Relaxed surfaces of NaInNb8 (P4/nmm)

Miller indices refer to the conventional cell with roughly a = 3.3 Å, c = 35.5 Å. A slab's termination, or an adsorbate's site, needn't be the most stable one. Unless it was free, the lattice is the bulk crystal's, which may come from another functional.

A (103) slab (8 In, 8 Na and 64 Nb atoms), relaxed in r2SCAN+rVV10 with the first 28 atoms held:
80
Lattice="3.3191 0 0 0 36.9172 0 0 0 27.5381" pbc="T T F"
Nb 0.83 3.979 11.704
Nb 2.489 22.605 11.75
Na 2.489 35.014 11.779
Nb 0.83 17.458 12.032
Nb 2.489 12.298 12.31
Nb 0.83 7.15 12.592
Nb 2.489 25.776 12.638
Na 0.83 31.659 12.563
Nb 2.489 2.092 12.898
Nb 0.83 20.621 12.918
Nb 2.489 15.446 13.192
Nb 0.83 10.274 13.467
In 2.489 28.988 13.538
Nb 2.489 5.083 13.736
Nb 0.83 23.777 13.802
In 0.83 36.79 14
Nb 2.489 18.586 14.071
Nb 0.83 13.414 14.346
Nb 2.489 8.239 14.62
Nb 0.83 26.768 14.64
Nb 0.83 3.084 14.9
Nb 2.489 21.71 14.946
Na 2.489 34.119 14.975
Nb 0.83 16.563 15.228
Nb 2.489 11.403 15.506
Nb 0.83 6.255 15.788
Nb 2.489 24.881 15.835
Na 0.83 30.764 15.759
In 0.83 2.028 7.36
Nb 0.83 25.456 7.534
Nb 2.489 20.351 7.894
Nb 0.83 27.948 7.873
Nb 0.83 15.235 8.187
Na 2.489 36.21 8.356
Nb 2.489 10.112 8.47
Nb 2.489 23.498 8.524
Nb 0.83 4.956 8.726
Nb 0.83 18.383 8.809
Na 0.83 32.323 8.901
Nb 2.489 13.249 9.081
Nb 0.83 8.131 9.386
Nb 2.489 26.535 9.512
Nb 2.489 3.048 9.57
Nb 0.83 21.474 9.688
In 2.489 29.654 9.663
Nb 2.489 16.323 9.978
Nb 0.83 11.185 10.265
Nb 2.489 6.041 10.571
Nb 0.83 24.607 10.654
In 0.83 0.85 10.758
Nb 2.489 19.479 10.859
Nb 0.83 14.316 11.13
Nb 2.489 9.168 11.415
Nb 0.83 27.831 11.369
Nb 0.83 19.692 16.123
Nb 2.489 1.029 16.169
Nb 2.489 14.544 16.408
Nb 0.83 9.381 16.679
In 2.489 28.01 16.78
Nb 2.489 4.253 16.885
Nb 0.83 22.819 16.967
Nb 2.489 17.676 17.273
Nb 0.83 12.537 17.56
Nb 2.489 7.387 17.85
In 0.83 36.123 17.875
Nb 0.83 2.325 18.026
Nb 0.83 25.813 17.968
Nb 2.489 20.729 18.152
Nb 0.83 15.611 18.457
Na 2.489 33.454 18.637
Nb 2.489 10.477 18.729
Nb 2.489 23.905 18.812
Nb 0.83 5.362 19.014
Nb 0.83 18.749 19.068
Na 0.83 29.568 19.182
Nb 2.489 13.626 19.352
Nb 0.83 8.51 19.644
Nb 2.489 0.913 19.665
Nb 2.489 3.405 20.004
In 2.489 26.833 20.178

A (101) slab (8 In, 8 Na and 64 Nb atoms), relaxed in r2SCAN+rVV10 with the first 28 atoms held:
80
Lattice="3.3191 0 0 0 35.7036 0 0 0 28.0159" pbc="T T F"
In 0.83 3.108 11.884
Nb 2.489 21.224 11.909
Nb 0.83 6.429 12.195
Nb 2.489 24.454 12.211
Nb 0.83 9.707 12.501
Nb 2.489 27.732 12.517
Nb 0.83 12.937 12.802
In 2.489 31.053 12.827
Nb 0.83 16.184 13.105
Na 2.489 0.655 13.322
Nb 0.83 19.44 13.409
Nb 2.489 4.786 13.708
Nb 0.83 22.711 13.715
Nb 2.489 7.878 13.997
Nb 0.83 25.974 14.019
Nb 2.489 11.142 14.301
Nb 0.83 29.067 14.308
Nb 2.489 14.413 14.607
Na 0.83 33.198 14.694
Nb 2.489 17.668 14.911
In 0.83 2.8 15.189
Nb 2.489 20.915 15.214
Nb 0.83 6.12 15.499
Nb 2.489 24.145 15.515
Nb 0.83 9.399 15.805
Nb 2.489 27.424 15.821
Nb 0.83 12.629 16.107
In 2.489 30.744 16.131
Nb 0.83 28.973 7.397
Na 0.83 33.228 7.445
Nb 0.83 26.476 7.528
Nb 2.489 11.711 7.927
Nb 2.489 14.952 8.218
In 0.83 3.672 8.29
Nb 2.489 18.305 8.539
Nb 2.489 21.569 8.812
In 2.489 30.958 8.842
Nb 2.489 24.761 8.881
Nb 0.83 6.765 9.104
Nb 0.83 10.013 9.167
Nb 2.489 27.903 9.285
Nb 0.83 13.19 9.525
Na 2.489 1.093 9.668
Nb 0.83 16.485 9.769
Nb 0.83 19.764 10.117
Nb 2.489 5.061 10.294
Nb 0.83 23.028 10.386
Nb 2.489 8.217 10.7
Nb 0.83 26.241 10.774
Nb 0.83 29.523 10.886
Na 0.83 33.18 10.926
Nb 2.489 11.476 11.005
Nb 2.489 14.726 11.271
Nb 2.489 17.961 11.579
Nb 0.83 15.892 16.437
Nb 0.83 19.127 16.745
Nb 0.83 22.376 17.011
Na 2.489 0.672 17.09
Nb 2.489 4.329 17.13
Nb 2.489 7.612 17.242
Nb 0.83 25.635 17.316
Nb 2.489 10.825 17.63
Nb 0.83 28.791 17.722
Nb 2.489 14.089 17.899
Nb 2.489 17.367 18.247
Na 0.83 32.759 18.348
Nb 2.489 20.662 18.491
Nb 0.83 5.949 18.731
Nb 2.489 23.839 18.849
Nb 2.489 27.088 18.912
Nb 0.83 9.092 19.135
In 0.83 2.894 19.174
Nb 0.83 12.283 19.204
Nb 0.83 15.548 19.477
In 2.489 30.181 19.726
Nb 0.83 18.9 19.798
Nb 0.83 22.142 20.089
Nb 2.489 7.376 20.488
Na 2.489 0.624 20.571
Nb 2.489 4.88 20.619
